Relaxed point defects in CsTlH2Se2 (I4/m)

Each is one defect in a periodic cell, named by the atoms that it adds and removes. Nearby atoms may have rearranged, and its site needn't be the most stable one. Unless it was free, the lattice is the bulk crystal's, which may come from another functional.

Bi in place of one Se atom (BiCs8H16Se15Tl8, charge +3), relaxed in r2SCAN+rVV10:
48
Lattice="-8.0043 8.0043 0 8.0043 8.0043 0 0 8.0043 -9.5141" pbc="T T T"
H 1.373 14.388 -9.498
Bi 0.043 15.79 -9.491
H 4.803 17.9 -9.475
Se -1.723 10.036 -9.378
H 2.243 11.28 -9.405
Se -5.972 17.816 -9.398
H -3.552 18.075 -9.318
Se -2.067 18.191 -9.159
Se 2.082 17.943 -9.146
Tl -0.017 8.055 -7.602
Tl -3.717 11.691 -7.292
Cs 3.971 15.571 -7.279
Cs 0.365 12.172 -7.195
Cs 0.073 20.241 -7.213
Cs -3.997 15.804 -7.097
Tl 4.346 11.674 -6.403
Tl -0.043 16.091 -6.281
Se 2.167 18.13 -5.16
H -2.274 7.025 -4.994
H -0.436 10.221 -5.037
H 2.241 8.828 -4.862
Se -1.853 9.768 -4.914
Se -1.855 13.756 -4.899
H 0.651 5.574 -4.717
H 2.365 16.726 -4.714
Se -1.839 17.808 -4.749
H -0.467 18.372 -4.676
Se 2.023 6.126 -4.61
Se 2.135 10.283 -4.616
Se 2.182 14.097 -4.582
Se -1.975 5.709 -4.399
H 0.734 13.837 -4.362
H -2.077 15.054 -4.24
Tl -3.88 12.037 -3.364
Tl -0.066 7.865 -3.259
Tl 3.807 12.336 -2.479
Cs -3.863 8.278 -2.296
Cs 0.29 3.879 -2.238
Cs 3.974 8.066 -2.246
Cs -0.141 11.821 -2.216
Tl 0.194 15.923 -1.996
H 2.185 10.278 -1.067
H -1.724 4.456 -0.058
Se -2.114 5.91 -0.09
H -4.671 6.212 -0.128
Se 6.159 6.306 -0.145
Se 1.855 14.089 -0.144
H -1.941 12.828 -0.01

Bi in place of one Se atom (BiCs8H16Se15Tl8, charge +2, atomic moments summing to 0.7 μB), relaxed in r2SCAN+rVV10:
48
Lattice="-8.0043 8.0043 0 8.0043 8.0043 0 0 8.0043 -9.5141" pbc="T T T"
H -1.82 12.19 -9.473
Bi 0.001 15.642 -9.48
H 4.829 18.027 -9.493
H -3.575 18.247 -9.51
Se -1.687 9.992 -9.429
Se -2.166 13.693 -9.45
Se 6.21 14.32 -9.347
Se -2.09 18.287 -9.329
H -1.848 20.832 -9.319
Tl 0.102 7.962 -7.477
Cs 0.243 19.957 -7.262
Cs 3.956 15.934 -7.206
Cs -3.904 15.991 -7.234
Cs 0.318 12.047 -7.136
Tl -3.763 12.006 -6.831
Tl 4.335 11.899 -6.709
Tl 0.041 16.009 -6.041
H -2.165 7.2 -4.997
H 0.835 5.675 -4.917
Se -2.1 10.02 -4.821
Se -5.847 10.162 -4.773
H -0.648 10.342 -4.846
Se -1.966 13.766 -4.793
Se 6.093 13.763 -4.772
Se -5.715 13.953 -4.769
H 2.594 8.777 -4.749
Se 2.244 14.029 -4.657
H -2.394 15.175 -4.683
Se 5.844 10.047 -4.646
Se 2.157 10.174 -4.553
H -0.7 18.338 -4.63
H 2.388 16.726 -4.492
H 0.802 13.821 -4.357
Tl 0.155 7.984 -3.417
Tl -3.902 11.854 -2.92
Tl 4.088 12.122 -2.726
Cs 0.151 4.053 -2.314
Cs 4.12 7.809 -2.191
Cs -3.755 8.013 -2.23
Cs -0.058 12.002 -2.187
Tl 0.09 16.054 -1.923
H 2.058 9.91 -1.516
H 2.087 3.314 -0.056
H 1.324 6.277 -0.12
H -4.747 6.09 -0.036
Se -6.009 9.836 -0.02
Se 2.02 9.805 -0.037
Se 1.773 14.191 -0.023

Sn in place of one Se atom (Cs8H16Se15SnTl8), loosely relaxed in r2SCAN+rVV10:
48
Lattice="-8.0043 8.0043 0 8.0043 8.0043 0 0 8.0043 -9.5141" pbc="T T T"
Se -6.006 17.794 -9.464
Se 2.037 17.93 -9.459
H -3.305 18.018 -9.502
H 2.054 19.424 -9.505
H -1.717 20.859 -9.499
Se -1.744 10.026 -9.377
H -1.684 12.536 -9.439
Se -1.819 18.104 -9.369
H 4.771 18.019 -9.304
H 1.605 14.333 -8.142
Tl -0.037 8.184 -7.486
Tl 0.06 16.279 -7.488
Cs -3.942 15.741 -7.302
Cs 3.985 15.822 -7.193
Cs 0.158 20.203 -7.121
Tl 4.11 11.748 -7.002
Cs 0.102 12.043 -6.938
Tl -3.87 11.84 -6.703
H -0.855 17.941 -5.098
Se 5.665 9.977 -4.984
Se -2.24 10.001 -4.854
H -0.749 9.976 -4.856
H -2.086 7.2 -4.797
H 2.239 8.631 -4.761
Se 2.087 10.11 -4.842
Se -5.89 10.183 -4.836
Se 5.874 13.72 -4.843
H -2.174 15.259 -4.81
Se -2.127 13.777 -4.715
Se -5.775 13.996 -4.667
Se 2.167 14.057 -4.659
H 2.24 16.705 -4.75
H 0.677 14.12 -4.578
H 0.745 6.041 -4.535
Tl 3.827 12.03 -2.997
Cs -0.233 3.665 -2.658
Tl -4.232 12.088 -2.733
Cs -0.098 12.023 -2.429
Cs -3.737 8.014 -2.317
Cs 4.154 8.111 -2.326
Tl 0.209 8.473 -2.012
Tl 0.286 15.935 -1.95
H -4.644 5.738 -0.384
Sn 1.375 6.041 -0.406
H 1.755 3.272 -0.105
Se -1.378 6.005 -0.051
Se 1.919 13.993 -0.149
Se 6.236 6.333 -0.015

Sn in place of one Se atom (Cs8H16Se15SnTl8, charge +2), loosely relaxed in r2SCAN+rVV10:
48
Lattice="-8.0043 8.0043 0 8.0043 8.0043 0 0 8.0043 -9.5141" pbc="T T T"
Se -1.675 9.974 -9.48
Se -2.021 13.983 -9.461
Se 6.157 14.249 -9.508
H -2.605 17.036 -9.441
Se 2.237 18.041 -9.4
H 4.833 18.012 -9.409
H -1.824 20.779 -9.427
Se -1.214 17.535 -9.307
H 0.909 15.108 -8.32
Tl -0.053 8.117 -7.628
Cs 3.867 15.82 -7.276
Cs 0.228 12.133 -7.235
Cs 0.091 20.071 -7.171
Cs -4.03 15.863 -7.126
Tl -3.936 11.851 -7.032
Tl 4.14 11.955 -6.539
Tl -0.092 16.079 -6.257
H -0.811 10.44 -5.054
H -2.352 7.122 -5.004
Se -2.244 10.064 -5.021
H 2.653 8.903 -4.772
Se -5.914 10.139 -4.841
Se -2.008 13.76 -4.766
H 0.865 5.495 -4.741
Se 5.756 10.046 -4.686
Se 2.187 10.303 -4.715
Se 5.949 13.705 -4.718
Se -5.7 13.848 -4.701
H -0.775 18.264 -4.671
H 0.706 13.802 -4.565
Se 2.187 13.959 -4.647
H 2.245 16.677 -4.646
H -2.201 15.206 -4.497
Tl 0.09 7.995 -3.839
Tl -3.907 11.873 -3.027
Tl 3.964 12.02 -2.603
Cs 0.131 3.881 -2.364
Cs -3.851 8.013 -2.417
Cs -0.052 11.866 -2.32
Cs 4.031 7.974 -2.223
Tl 0.146 15.895 -2.021
Sn 0.273 7.421 -0.499
H -4.728 6.03 -0.172
H -1.749 4.514 -0.11
H 2.033 11.503 -0.099
Se 1.796 14.069 -0.082
H 2.175 3.198 -0.039
Se -5.911 9.723 -0.021

Sn in place of one Se atom (Cs8H16Se15SnTl8, charge +1, atomic moments summing to 0.5 μB), loosely relaxed in r2SCAN+rVV10:
48
Lattice="-8.0043 8.0043 0 8.0043 8.0043 0 0 8.0043 -9.5141" pbc="T T T"
H -1.549 12.543 -9.452
Se 6.236 14.356 -9.466
Se -6.056 17.79 -9.492
H -3.27 18.099 -9.48
Se -1.754 10.103 -9.369
Se -1.781 18.074 -9.405
H -1.706 20.878 -9.412
H 4.759 18.136 -9.346
H 1.588 14.575 -8.227
Tl -0.077 8.211 -7.436
Cs -3.982 15.798 -7.326
Tl -0.038 16.322 -7.262
Cs 4.001 15.906 -7.178
Cs 0.194 20.207 -7.14
Tl 4.183 11.854 -6.883
Cs 0.192 12.044 -6.922
Tl -3.837 11.886 -6.739
H -0.848 18.028 -5.066
Se 5.668 9.962 -4.985
Se -5.91 10.128 -4.879
H -2.239 15.234 -4.855
H -2.168 7.167 -4.85
Se -2.204 10 -4.832
H -0.709 10.024 -4.808
Se 5.867 13.69 -4.825
Se -2.116 13.756 -4.786
H 2.205 8.507 -4.712
Se 2.012 9.992 -4.71
Se -5.752 13.986 -4.673
Se 2.198 14.04 -4.668
H 2.225 16.654 -4.733
H 0.764 6.02 -4.572
H 0.708 14.124 -4.6
Tl 3.797 11.986 -2.954
Tl -4.154 11.984 -2.88
Cs -0.203 3.673 -2.664
Cs -0.123 12.075 -2.395
Cs -3.744 7.998 -2.302
Cs 4.245 8.078 -2.329
Tl 0.162 8.451 -2.251
Tl 0.296 15.926 -1.901
H -4.584 5.706 -0.355
Sn 1.334 6.05 -0.406
H 1.69 3.244 -0.144
H 1.932 11.271 -0.057
Se 1.975 13.958 -0.123
Se -1.354 6.042 -0.035
Se 1.92 9.779 -0.011

Sn in place of one Se atom (Cs8H16Se15SnTl8, charge -1, atomic moments summing to 0.5 μB), loosely relaxed in r2SCAN+rVV10:
48
Lattice="-8.0043 8.0043 0 8.0043 8.0043 0 0 8.0043 -9.5141" pbc="T T T"
H 1.786 11.339 -9.5
Se -6.047 17.852 -9.5
Se -1.796 17.963 -9.509
H 4.763 18.013 -9.463
H -3.289 17.904 -9.449
H 2.512 13.616 -8.125
Tl -0.045 15.96 -7.766
Tl -0.047 8.058 -7.695
Cs 4.047 16.078 -7.176
Cs 0.204 20.072 -7.164
Cs -0.209 12.141 -7.127
Cs -4.047 15.806 -7.141
Tl 4.065 11.902 -7.012
Tl -3.853 11.91 -5.3
Se 5.793 10.105 -4.983
H -0.721 17.957 -5.001
H 2.085 8.824 -4.857
Se -1.702 9.665 -4.878
H -0.205 9.849 -4.878
Se 2.118 10.312 -4.945
Se 5.919 13.718 -4.911
H -1.828 15.715 -4.879
H 1.901 16.34 -4.885
Se 1.788 17.834 -4.862
H -1.995 7.204 -4.825
Se 2.266 13.948 -4.816
H 0.493 6.109 -4.673
H 0.771 14.029 -4.705
Se -1.77 14.24 -4.596
Se 1.978 6.178 -4.522
Tl 3.976 12.193 -2.917
Cs -0.103 3.825 -2.55
Cs -3.97 8.24 -2.504
Cs 4.096 8.305 -2.494
Cs -0.068 11.904 -2.499
Tl 0.082 15.869 -2.139
Tl -0.069 7.957 -2.003
Tl -4.193 12.463 -1.953
H -2.093 4.659 -0.169
H -4.711 6.07 -0.245
Se -2.169 6.141 -0.198
Sn 1.895 6.054 -0.219
Se -1.97 14.139 -0.162
Se 1.792 14.069 -0.214
Se 1.913 9.836 -0.091
H 1.954 11.326 -0.115
Se -1.752 1.939 -0.039
H -1.767 12.674 -0.01

Sn in place of one Se atom (Cs8H16Se15SnTl8, charge -2), loosely relaxed in r2SCAN+rVV10:
48
Lattice="-8.0043 8.0043 0 8.0043 8.0043 0 0 8.0043 -9.5141" pbc="T T T"
H -3.26 17.827 -9.479
Se 2.059 17.859 -9.494
Se -5.644 18.136 -9.394
H 2.139 19.344 -9.377
H 2.495 13.649 -8.069
Tl 0.528 8.382 -7.889
Tl 0.128 16.141 -7.661
Tl 3.892 11.737 -7.311
Cs 4.298 15.935 -7.167
Cs -0.303 12.116 -7.102
Cs -3.872 15.738 -7.147
Cs 0.072 20.102 -7.132
Se 1.843 17.727 -5.07
H 2.022 8.734 -4.978
Se 5.821 10.047 -4.965
Se 2.131 10.225 -5.034
Tl -3.897 11.929 -5.048
H -0.248 9.756 -4.871
H 1.955 16.235 -4.928
H -0.699 17.857 -4.938
Se 2.286 13.892 -4.801
H -1.798 15.693 -4.778
H 0.408 6.161 -4.721
Se 1.904 6.195 -4.651
Se -1.739 9.65 -4.741
Se 5.959 13.712 -4.747
H 0.796 14.001 -4.672
H -1.946 7.184 -4.544
Se -1.715 14.222 -4.466
Tl 4.062 12.137 -2.921
Cs 0.093 3.707 -2.607
Cs -4.119 8.24 -2.45
Cs 3.984 8.211 -2.524
Cs 0.088 11.788 -2.486
Tl -0.033 15.726 -2.103
Tl -0.21 7.896 -1.954
Tl -4.319 12.336 -1.753
H -2.073 4.595 -0.365
Se -2.246 6.066 -0.291
H -4.746 6.024 -0.248
H -1.724 12.535 -0.182
Se -1.977 14.002 -0.221
Se 1.758 13.981 -0.154
Se -1.722 1.917 -0.148
H 0.638 4.934 -0.101
Sn 1.872 6.197 -0.143
Se -1.737 9.895 -0.014
H 4.796 9.931 -0.003

P in place of one Se atom (Cs8H16PSe15Tl8, charge -1), loosely relaxed in r2SCAN+rVV10:
48
Lattice="-8.0043 8.0043 0 8.0043 8.0043 0 0 8.0043 -9.5141" pbc="T T T"
Se -1.749 9.903 -9.509
H 2.966 14.783 -9.491
Se 1.979 17.778 -9.479
Se -6.055 17.864 -9.457
H 1.973 19.263 -9.512
H 4.765 17.923 -9.396
H -3.355 17.982 -9.383
Se -1.863 17.976 -9.382
H 1.837 11.337 -9.284
Tl 0.094 15.781 -7.756
Tl -0.022 8.075 -7.648
Cs -0.103 12.11 -7.12
Cs -3.993 15.836 -7.142
Cs 4.031 15.941 -7.119
Cs 0.124 20.031 -7.139
Tl 4.054 11.906 -6.869
Tl -3.934 11.926 -6.273
H -0.515 9.904 -4.959
H 2.103 8.759 -4.866
Se -2.011 9.895 -4.891
Se 5.763 10.11 -4.881
Se 2.097 10.246 -4.915
H -1.875 15.351 -4.877
H 1.994 16.664 -4.93
H -0.75 18.063 -4.93
H -2.025 7.252 -4.752
Se 5.945 13.764 -4.806
H 0.703 6.01 -4.742
Se -5.979 10.131 -4.727
Se 2.195 13.959 -4.736
H 0.7 13.917 -4.632
Se -5.82 13.986 -4.583
Se -1.969 13.906 -4.526
Tl 3.958 12.2 -2.895
Cs -0.076 3.871 -2.433
Cs -3.915 8.24 -2.427
Cs 4.067 8.216 -2.449
Cs -0.075 11.713 -2.423
Tl 0.042 15.779 -2.132
Tl 0.198 7.719 -1.908
Tl -4.374 12.473 -1.709
H -4.755 6.071 -0.226
Se 1.754 14.051 -0.176
H -2.043 4.646 -0.084
P 1.75 6.042 -0.079
Se -2.105 6.127 -0.142
Se 6.055 6.156 -0.088
H -1.789 12.68 -0.015

P in place of one Se atom (Cs8H16PSe15Tl8, charge +1), loosely relaxed in r2SCAN+rVV10:
48
Lattice="-8.0043 8.0043 0 8.0043 8.0043 0 0 8.0043 -9.5141" pbc="T T T"
Se -1.882 14.379 -9.499
Se 1.791 17.657 -9.472
H -3.339 17.993 -9.455
Se -1.844 18.023 -9.455
H 2.472 12.951 -8.377
Tl -0.122 8.053 -7.596
Tl -0.344 16.271 -7.284
Cs 3.906 15.892 -7.176
Cs -4.179 16.068 -7.184
Cs -0.048 20.166 -7.161
Cs -0.043 12.083 -7.132
Tl -4.026 11.963 -6.905
Tl 4.115 11.878 -6.444
Se -2.18 9.991 -4.918
H -0.687 10.064 -4.876
Se -6.028 10.234 -4.925
Se -2.081 13.862 -4.878
Se -5.809 13.969 -4.863
H 2.035 16.755 -4.872
H 0.706 5.953 -4.754
H -2.19 7.379 -4.766
H -2.22 15.335 -4.757
H -0.643 18.09 -4.772
H 2.034 8.784 -4.737
Se 5.874 9.963 -4.682
Se 2.007 10.266 -4.71
H 0.71 13.892 -4.709
Se 5.929 13.903 -4.659
Se 2.196 13.961 -4.731
Tl -3.993 12 -3.154
Tl 3.886 12.159 -2.691
Cs -0.049 4.073 -2.432
Cs 3.866 7.99 -2.395
Cs -4.16 8.182 -2.368
Cs -0.121 12.042 -2.401
Tl -0.107 16.149 -2.064
Tl -0.341 8.198 -2.046
P 2.624 4.445 -0.21
H 4.029 4.333 -0.056
Se 6.111 6.405 -0.057
Se 1.775 14.137 -0.094
Se -1.777 2.027 -0.008
Se 2.02 2.29 -0.012
H -1.892 4.89 -0.04
H -4.739 6.167 -0.04
H 4.762 9.792 -0.013
H 1.862 11.132 -0.028
H -1.802 12.931 -0.019

P in place of one Se atom (Cs8H16PSe15Tl8, atomic moments summing to 0.5 μB), loosely relaxed in r2SCAN+rVV10:
48
Lattice="-8.0043 8.0043 0 8.0043 8.0043 0 0 8.0043 -9.5141" pbc="T T T"
H -1.885 12.62 -9.471
Se -1.92 14.107 -9.472
Se -1.783 18.025 -9.507
H -1.741 20.817 -9.475
H 1.753 14.19 -8.231
Tl 0.073 8.003 -7.622
Tl -0.075 16.167 -7.601
Cs -3.995 15.992 -7.163
Cs 4.009 15.957 -7.243
Cs 0.058 11.944 -7.134
Cs 0.084 20.052 -7.149
Tl -3.951 12.004 -6.777
Tl 4.072 11.915 -6.697
H -2.106 7.224 -4.88
H 0.776 5.957 -4.776
Se -2.242 10.022 -4.843
H -0.754 10.053 -4.754
Se -5.922 10.161 -4.804
Se 5.946 13.746 -4.819
Se -2.058 13.763 -4.803
Se -5.737 13.938 -4.767
Se 2.253 13.939 -4.819
H 0.762 13.958 -4.831
H -2.111 15.246 -4.804
H 2.175 16.683 -4.778
H -0.754 18.049 -4.772
H 2.181 8.691 -4.693
Se 5.759 10.006 -4.736
Se 2.099 10.173 -4.712
Tl -3.991 11.896 -2.875
Tl 4.011 11.939 -2.799
Cs 0.011 4.024 -2.448
Cs -3.884 7.931 -2.406
Cs 0.01 12.06 -2.41
Cs 4.024 7.894 -2.324
Tl 0.09 16.053 -2.012
Tl 0.041 8.195 -1.863
Se -1.705 1.945 -0.052
H 1.916 3.322 -0.102
P 1.516 6.222 -0.11
Se -5.978 9.843 -0.08
H 2.016 11.399 -0.056
H -4.648 6.027 -0.024
Se 6.212 6.29 -0.007
H -3.277 9.945 -0.042
Se 1.992 9.909 -0.011
H 4.808 9.922 -0.043
Se 1.865 14.081 -0.045

P in place of one Se atom (Cs8H16PSe15Tl8, charge +2, atomic moments summing to 0.5 μB), relaxed in r2SCAN+rVV10:
48
Lattice="-8.0043 8.0043 0 8.0043 8.0043 0 0 8.0043 -9.5141" pbc="T T T"
H -1.879 11.433 -9.461
Se -1.97 9.924 -9.371
Se -6.018 17.801 -9.404
Se -1.853 18.201 -9.381
H 2.032 11.273 -9.279
Se 2.185 18 -9.346
H 4.497 18.037 -9.317
H 2.176 19.492 -9.321
H -3.309 18.229 -9.074
Tl 0.254 8.104 -7.47
Tl 0.027 16.646 -7.463
Cs -3.756 15.785 -7.195
Cs 0.167 12.241 -7.097
Cs 3.972 15.787 -7.119
Cs 0.071 20.272 -7.121
Tl -3.925 11.835 -6.657
Tl 4.221 11.877 -6.574
H 2.446 8.746 -5.019
H -0.64 10.273 -4.986
Se 2.165 10.189 -4.85
H -0.666 18.103 -4.878
Se -2.1 10.017 -4.823
Se 5.851 10.018 -4.773
Se -5.839 10.21 -4.808
H 2.232 16.728 -4.788
H -2.311 7.24 -4.734
H 0.905 5.549 -4.647
Se -1.878 13.783 -4.604
Se -5.661 13.914 -4.617
H 0.805 13.873 -4.559
Se 2.296 13.976 -4.55
H -1.943 15.266 -4.58
Se -1.954 5.816 -4.549
Tl 0.096 7.917 -3.361
Tl -3.765 12.014 -2.805
Tl 4.022 12.071 -2.744
Cs 0.094 3.698 -2.374
Cs 4.025 8.089 -2.333
Cs 0.125 11.786 -2.279
Cs -3.816 8.174 -2.208
Tl 0.261 15.731 -2.217
H 0.844 5.93 -0.389
P -0.167 6.955 -0.396
Se -1.972 5.719 -0.158
H -4.668 6.043 -0.113
Se 6.252 6.454 -0.06
H -1.793 12.975 -0.003
Se 1.856 14.118 -0.042

P in place of one Se atom (Cs8H16PSe15Tl8, charge +3), loosely relaxed in r2SCAN+rVV10:
48
Lattice="-8.0043 8.0043 0 8.0043 8.0043 0 0 8.0043 -9.5141" pbc="T T T"
Se -1.665 9.925 -9.374
H 2.348 11.209 -9.324
P 0.952 16.062 -9.308
Se -5.993 17.774 -9.33
Se -1.904 17.898 -9.3
Se 2.133 17.881 -9.267
H -3.391 17.949 -9.173
H 4.858 17.91 -9.25
H 1.929 15.102 -8.845
Cs -0.009 20.466 -7.409
Cs 0.189 12.381 -7.258
Tl 0.048 8.447 -7.229
Cs 4.198 15.765 -7.2
Cs -4.024 15.653 -7.12
Tl -0.336 16.552 -6.941
Tl 4.143 11.747 -6.772
Tl -3.834 11.737 -6.6
Se 1.811 17.937 -5.31
Se 2.004 10.126 -4.973
H -0.527 10.257 -4.977
H 1.968 16.487 -4.981
Se -2.009 17.793 -4.965
H 2.096 8.64 -4.92
Se -1.964 9.857 -4.865
H -2.271 7.029 -4.83
H 0.77 5.549 -4.667
Se -1.916 13.635 -4.653
Se 2.323 13.91 -4.745
H -0.576 18.091 -4.658
Se 6.036 13.604 -4.601
Se -5.792 13.889 -4.554
H 0.863 13.859 -4.464
H -2.091 15.1 -4.525
Tl -0.169 7.749 -3.075
Tl 3.849 12.134 -2.885
Tl -3.809 12.087 -2.774
Cs -4.083 8.269 -2.487
Cs 0.215 3.631 -2.356
Cs 3.964 8.221 -2.404
Cs 0.049 11.67 -2.284
Tl -0.33 15.475 -1.703
Se 5.436 5.744 -0.322
H -3.567 5.927 -0.289
Se 2.194 14.045 -0.317
H -2.064 4.385 -0.17
Se -2.021 5.891 -0.245
H -2.261 12.291 -0.131
H 2.227 12.584 -0.065

Ge in place of one Se atom (Cs8GeH16Se15Tl8, charge -2), loosely relaxed in r2SCAN+rVV10:
48
Lattice="-8.0043 8.0043 0 8.0043 8.0043 0 0 8.0043 -9.5141" pbc="T T T"
Se -1.404 9.463 -9.495
H -2.042 12.545 -9.464
H -3.538 18.177 -9.459
Se -2.13 14.021 -9.446
H 3.52 19.216 -9.426
H 1.424 13.995 -8.239
Tl -0.116 7.761 -7.611
Tl -0.239 15.948 -7.517
Tl 4.12 12.119 -7.347
Cs 3.959 16.183 -7.322
Cs -4.227 15.985 -7.182
Cs 0.162 19.847 -7.225
Cs -0.199 11.863 -7.082
Tl -3.936 12.161 -6.311
Se 5.77 9.992 -4.957
Se 5.99 13.816 -4.99
Se 2.251 13.902 -4.982
Se 2.061 10.164 -4.917
H -2.027 15.304 -4.863
H -0.712 9.862 -4.819
H 2.05 16.677 -4.797
H -0.75 17.911 -4.84
H 0.796 5.828 -4.725
H -1.966 7.277 -4.748
Se -2.199 9.943 -4.731
H 0.78 13.851 -4.739
H 2.005 8.71 -4.62
Se -5.93 10.151 -4.647
Se -2.002 13.848 -4.559
Se -5.737 13.904 -4.49
Tl 3.954 12.092 -3.269
Cs -0.295 3.785 -2.465
Cs -4.035 7.908 -2.418
Tl -3.901 11.917 -2.447
Cs 0.105 11.704 -2.344
Cs 4.045 8.213 -2.247
Tl -0.011 7.55 -1.951
Tl -0.056 15.817 -1.96
Ge 1.779 5.739 -0.266
Se 2.233 3.261 -0.062
H 3.287 6.203 -0.073
H -1.799 12.484 -0.09
Se -1.834 13.983 -0.071
Se 1.858 13.967 -0.087
H -4.647 5.958 -0.047
Se 1.416 9.19 -0.036
Se -2.074 9.847 -0.002
H 4.287 11.021 -0.004

Ge in place of one Se atom (Cs8GeH16Se15Tl8), loosely relaxed in r2SCAN+rVV10:
48
Lattice="-8.0043 8.0043 0 8.0043 8.0043 0 0 8.0043 -9.5141" pbc="T T T"
Se -1.879 10.115 -9.389
Se 2.036 10.315 -9.404
H 4.109 12.52 -9.428
Se 1.804 17.561 -9.436
H 4.654 17.876 -9.404
Se -1.833 18.009 -9.398
H -3.335 18.054 -9.44
H 2.28 13.307 -8.31
Tl -0.06 8.344 -7.504
Cs 3.905 15.719 -7.206
Cs -4.186 15.881 -7.224
Tl -0.307 16.289 -7.212
Cs -0.01 20.25 -7.168
Cs -0.04 12.245 -7.107
Tl 4.004 11.682 -6.863
Tl -3.902 11.8 -6.876
Se 1.967 18.144 -5.013
Se -2.131 9.946 -4.944
H -0.631 10.021 -4.922
H 2.045 16.659 -4.876
Se -2.094 17.924 -4.864
Se 1.938 10.191 -4.797
Se -2.175 13.84 -4.779
Se -5.941 14.022 -4.765
H -2.214 15.33 -4.797
H -0.603 17.959 -4.787
H -2.16 7.282 -4.685
H 1.949 8.705 -4.744
Se 5.834 13.801 -4.744
Se 2.076 14.038 -4.687
H 0.575 6.02 -4.623
H 0.588 14.097 -4.566
Tl -4.223 12.042 -3.109
Tl 3.789 12.164 -2.911
Cs -0.149 3.928 -2.45
Cs 3.983 8.101 -2.409
Cs -4.06 8.235 -2.357
Cs -0.171 11.98 -2.431
Tl -0.221 8.108 -1.958
Tl 0.259 16.128 -1.807
Ge 2.584 4.734 -0.291
H -4.57 5.943 -0.205
H -1.938 4.824 -0.12
Se 6.269 6.56 -0.072
H 1.833 11.032 -0.095
H -1.652 13.087 -0.069
Se 1.941 13.957 -0.146
Se -1.882 6.308 -0.027

Ge in place of one Se atom (Cs8GeH16Se15Tl8, charge +2), loosely relaxed in r2SCAN+rVV10:
48
Lattice="-8.0043 8.0043 0 8.0043 8.0043 0 0 8.0043 -9.5141" pbc="T T T"
Se -1.827 10.02 -9.479
Se -1.973 14.289 -9.393
H -3.026 18.018 -9.446
H 4.686 18.043 -9.412
Se -1.544 17.977 -9.329
Se 1.897 17.654 -9.241
Tl -0.051 8.267 -7.532
Cs 0.09 12.304 -7.221
Cs 4.077 15.939 -7.152
Cs -4.099 16.082 -7.187
Cs 0.057 20.299 -7.058
Tl -3.96 12.084 -7.01
Tl -0.184 16.405 -6.911
Tl 4.069 12.047 -6.552
Se -2.437 10.25 -4.889
Se 1.975 10.321 -4.871
H -0.951 10.365 -4.921
H 2.058 8.839 -4.828
Se 5.799 10.163 -4.802
Se -6.04 10.333 -4.761
Se -2.138 13.831 -4.798
Se -5.804 14.125 -4.784
H -2.163 7.364 -4.689
Se 2.193 14.133 -4.698
H -2.261 15.309 -4.685
H -0.737 18.409 -4.728
H 0.723 6.081 -4.584
Se 5.92 13.888 -4.646
H 0.708 14.057 -4.633
H 2.172 16.869 -4.635
Tl -4.148 12.222 -3.212
Tl 3.868 12.25 -2.763
Cs -0.069 11.962 -2.497
Cs 3.958 8.251 -2.386
Cs -0.037 4.191 -2.293
Cs -3.94 8.202 -2.313
Tl -0.032 16.182 -2.164
Tl -0.097 8.044 -1.676
Ge 3.547 4.976 -0.468
H -3.91 11.533 -0.152
Se -2.173 13.885 -0.157
Se 1.535 14.174 -0.157
H -2.029 4.809 -0.065
H -4.994 6.264 -0.093
Se -6.263 9.677 -0.056
H 1.66 3.154 -0.007
H 1.637 11.069 -0.047
H -1.707 12.462 -0.006

Ge in place of one Se atom (Cs8GeH16Se15Tl8, charge -1, atomic moments summing to 0.3 μB), relaxed in r2SCAN+rVV10:
48
Lattice="-8.0043 8.0043 0 8.0043 8.0043 0 0 8.0043 -9.5141" pbc="T T T"
Se 2.184 10.584 -9.461
Se -1.81 18.004 -9.455
H 4.654 17.956 -9.369
H -3.298 18.189 -9.361
H 2.162 19.524 -9.274
Se 2.092 18.03 -9.239
H 2.123 13.37 -8.002
Tl 0.297 8.407 -7.949
Tl 0.056 16.32 -7.564
Cs 4.099 15.715 -7.208
Cs -3.943 15.838 -7.23
Cs -0.305 12.17 -7.058
Cs -0.092 20.258 -7.142
Tl 3.929 11.744 -6.977
Tl -4.121 11.774 -6.769
H 2.006 8.706 -4.982
Se 1.994 10.191 -5.001
Se -2.282 10.005 -4.855
H -0.791 9.953 -4.917
Se -5.946 10.198 -4.858
H 2.143 16.717 -4.935
H -0.852 17.901 -4.936
Se 5.672 9.992 -4.793
Se 5.891 13.804 -4.689
Se -5.742 13.921 -4.735
H 0.599 14.005 -4.712
Se 2.096 14.024 -4.725
H 0.777 5.944 -4.62
H -2.144 15.477 -4.635
H -2.012 7.261 -4.463
Se -1.992 13.994 -4.517
Tl 3.945 12.185 -2.892
Tl -3.991 12.021 -2.848
Cs -0.134 3.73 -2.549
Cs 0.076 11.679 -2.402
Tl -0.034 15.718 -2.42
Cs 3.792 8.1 -2.299
Cs -4.033 8.178 -2.285
Tl 0.129 7.357 -1.219
H 3.532 5.453 -0.288
H -2.114 4.36 -0.164
H -4.731 5.962 -0.212
H -1.745 12.904 -0.235
Se 1.778 14.111 -0.191
Se -1.746 14.39 -0.2
Se -1.864 1.981 -0.05
Ge 1.99 5.099 -0.069
Se -2.246 5.86 -0.146
